Relaxed structures: P21/c LaTaO4(100) on Pm-3m KMgF3(110)

1 cell of LaTaO4(100) on 2 of KMgF3(110), with [010] along [1-10]; the film is strained by +1.3% and +0.4% in the plane and −0.7% along its normal. The learned potential PET-MAD placed the film on the substrate, for up to three pairs of terminations. DFT then relaxed up to 6 Å on each side of the interface, with the rest of the substrate held and the rest of the film rigid, and the same atoms of each slab alone.

The interface (42 F, 14 K, 12 La, 14 Mg, 48 O and 12 Ta atoms), relaxed in r2SCAN+rVV10:
142
Lattice="0 5.5861 0 -7.9 0 0 0 0 56" pbc="T T F"
F -5.925 4.186 7.276
F -1.975 4.186 7.276
K -7.899 5.454 8.277
K -3.949 5.454 8.277
F -3.95 2.564 8.46
F 0 2.564 8.46
Mg -5.924 2.843 8.57
Mg -1.974 2.843 8.57
F -5.926 1.271 9.752
F -1.976 1.271 9.752
F -5.927 4.09 10.017
F -1.977 4.09 10.017
F -3.95 0.011 11.298
F 0 0.011 11.298
K -3.95 2.759 11.326
K 0 2.759 11.326
Mg -5.924 5.579 11.285
Mg -1.974 5.579 11.285
F -5.925 1.397 12.702
F -1.975 1.397 12.702
F -5.925 4.19 12.702
F -1.975 4.19 12.702
K -3.95 0 14.099
K 0 0 14.099
Mg -5.925 2.793 14.099
F -3.95 2.793 14.099
Mg -1.975 2.793 14.099
F 0 2.793 14.099
F -5.925 1.397 15.495
F -1.975 1.397 15.495
F -5.925 4.19 15.495
F -1.975 4.19 15.495
Mg -5.925 0 16.892
F -3.95 0 16.892
Mg -1.975 0 16.892
F 0 0 16.892
K -3.95 2.793 16.892
K 0 2.793 16.892
F -5.925 1.397 18.288
F -1.975 1.397 18.288
F -5.925 4.19 18.288
F -1.975 4.19 18.288
K -3.95 0 19.685
K 0 0 19.685
Mg -5.925 2.793 19.685
F -3.95 2.793 19.685
Mg -1.975 2.793 19.685
F 0 2.793 19.685
F -1.974 4.223 21.048
F -5.92 1.434 21.143
F -1.979 1.435 21.141
F -5.925 4.224 21.051
K -7.892 2.776 22.449
F -7.899 0.025 22.479
F -3.949 0.006 22.486
K -3.956 2.787 22.452
Mg -5.922 5.577 22.522
Mg -1.976 5.574 22.507
F -5.956 4.071 23.758
F -1.94 4.076 23.754
F -5.923 1.214 24.1
F -1.974 1.201 24.085
Mg -1.976 2.803 25.146
F -3.946 2.663 25.18
Mg -5.914 2.822 25.186
F -7.896 2.622 25.268
K -0.022 5.487 25.595
K -3.925 0.001 25.799
F -5.918 4.153 26.538
F -1.995 4.028 26.565
O -4.141 2.419 28.21
O -0.149 5.413 28.244
O -7.809 2.616 28.582
O -3.863 5.243 28.55
La -1.986 3.865 28.968
La -5.938 3.993 28.957
Ta -0.069 1.077 29.667
Ta -4.025 1.201 29.654
O -2.029 1.493 29.736
O -5.976 0.772 29.762
O -4.392 2.978 30.688
O -0.475 4.881 30.708
O -3.722 0.158 31.384
O -7.678 2.093 31.404
O -2.195 3.496 32.292
Ta -0.17 3.83 32.319
Ta -4.118 4.022 32.319
O -6.144 4.349 32.272
La -6.229 1.032 33.606
La -2.275 1.236 33.62
O -4.379 2.58 33.574
O -0.403 5.257 33.591
O -0.138 2.616 33.91
O -4.081 5.235 33.909
O -2.398 2.449 35.629
O -6.358 5.413 35.633
La -0.26 3.827 35.924
La -4.208 4.034 35.94
O -6.052 2.476 35.96
O -2.132 5.396 35.956
O -4.311 0.682 37.242
Ta -6.217 1.046 37.223
Ta -2.255 1.23 37.232
O -0.349 1.591 37.223
O -2.857 2.979 38.083
O -6.828 4.885 38.093
O -2.085 0.182 38.865
O -6.061 2.091 38.868
O -0.661 3.475 39.737
Ta -6.647 3.838 39.73
Ta -2.688 4.016 39.737
O -4.602 4.366 39.727
La -4.701 1.032 41.022
La -0.746 1.236 41.036
O -2.85 2.58 40.991
O -6.775 5.257 41.008
O -6.509 2.616 41.327
O -2.553 5.235 41.325
O -0.869 2.449 43.045
O -4.829 5.413 43.05
La -6.631 3.827 43.341
O -4.524 2.476 43.376
La -2.679 4.034 43.357
O -0.603 5.396 43.373
Ta -4.707 1.026 44.641
Ta -0.756 1.251 44.645
O -2.771 0.686 44.679
O -6.719 1.589 44.665
O -1.28 2.949 45.566
O -5.229 4.919 45.573
O -0.536 0.154 46.242
O -4.496 2.126 46.241
O -6.966 3.54 47.226
O -3.016 4.318 47.225
Ta -5.03 3.863 47.308
Ta -1.079 3.999 47.308
La -3.119 1.094 48.02
La -7.067 1.182 48.028
O -1.208 2.442 48.377
O -5.155 5.419 48.382
O -4.876 2.579 48.701
O -0.926 5.282 48.701

The strained slab of P21/c LaTaO4(100) alone (12 La, 48 O and 12 Ta atoms), relaxed in r2SCAN+rVV10:
72
Lattice="0 5.5861 0 -7.9 0 0 0 0 33.6" pbc="T T F"
O -4.072 2.503 6.584
O -0.122 5.364 6.588
O -7.737 2.618 6.907
O -3.787 5.25 6.903
La -1.904 3.87 7.252
La -5.849 3.996 7.254
Ta -0.005 1.065 7.978
Ta -3.954 1.215 7.978
O -5.931 0.747 8.06
O -1.981 1.536 8.06
O -4.447 2.975 9.033
O -0.511 4.895 9.041
O -3.705 0.181 9.714
O -7.654 2.094 9.721
O -2.205 3.491 10.607
Ta -0.16 3.837 10.64
Ta -4.11 4.027 10.643
O -6.155 4.375 10.594
La -6.24 1.039 11.925
La -2.285 1.242 11.939
O -4.389 2.587 11.893
O -0.414 5.264 11.91
O -0.148 2.623 12.229
O -4.092 5.242 12.228
O -2.408 2.456 13.947
O -6.368 5.419 13.952
La -0.271 3.834 14.243
O -6.063 2.483 14.278
La -4.218 4.04 14.259
O -2.142 5.403 14.275
Ta -6.227 1.053 15.542
O -0.359 1.598 15.542
O -4.321 0.689 15.561
Ta -2.266 1.236 15.551
O -2.868 2.986 16.402
O -6.838 4.892 16.412
O -2.095 0.189 17.184
O -6.071 2.098 17.187
Ta -6.658 3.845 18.049
O -4.612 4.373 18.046
O -0.672 3.482 18.056
Ta -2.698 4.023 18.056
La -4.711 1.039 19.341
O -2.861 2.587 19.309
O -6.785 5.264 19.326
La -0.756 1.242 19.355
O -6.519 2.623 19.645
O -2.563 5.242 19.644
O -0.88 2.456 21.364
O -4.839 5.419 21.368
O -4.534 2.483 21.695
La -6.642 3.834 21.66
La -2.689 4.04 21.676
O -0.614 5.403 21.692
O -2.782 0.693 22.998
Ta -4.718 1.033 22.96
Ta -0.767 1.258 22.964
O -6.73 1.596 22.984
O -1.29 2.956 23.884
O -5.239 4.926 23.892
O -0.547 0.161 24.56
O -4.506 2.132 24.56
O -6.977 3.546 25.545
O -3.026 4.324 25.544
Ta -5.04 3.87 25.627
Ta -1.089 4.006 25.627
La -3.13 1.101 26.339
La -7.077 1.189 26.346
O -1.218 2.449 26.695
O -5.166 5.425 26.701
O -4.886 2.585 27.02
O -0.936 5.288 27.02
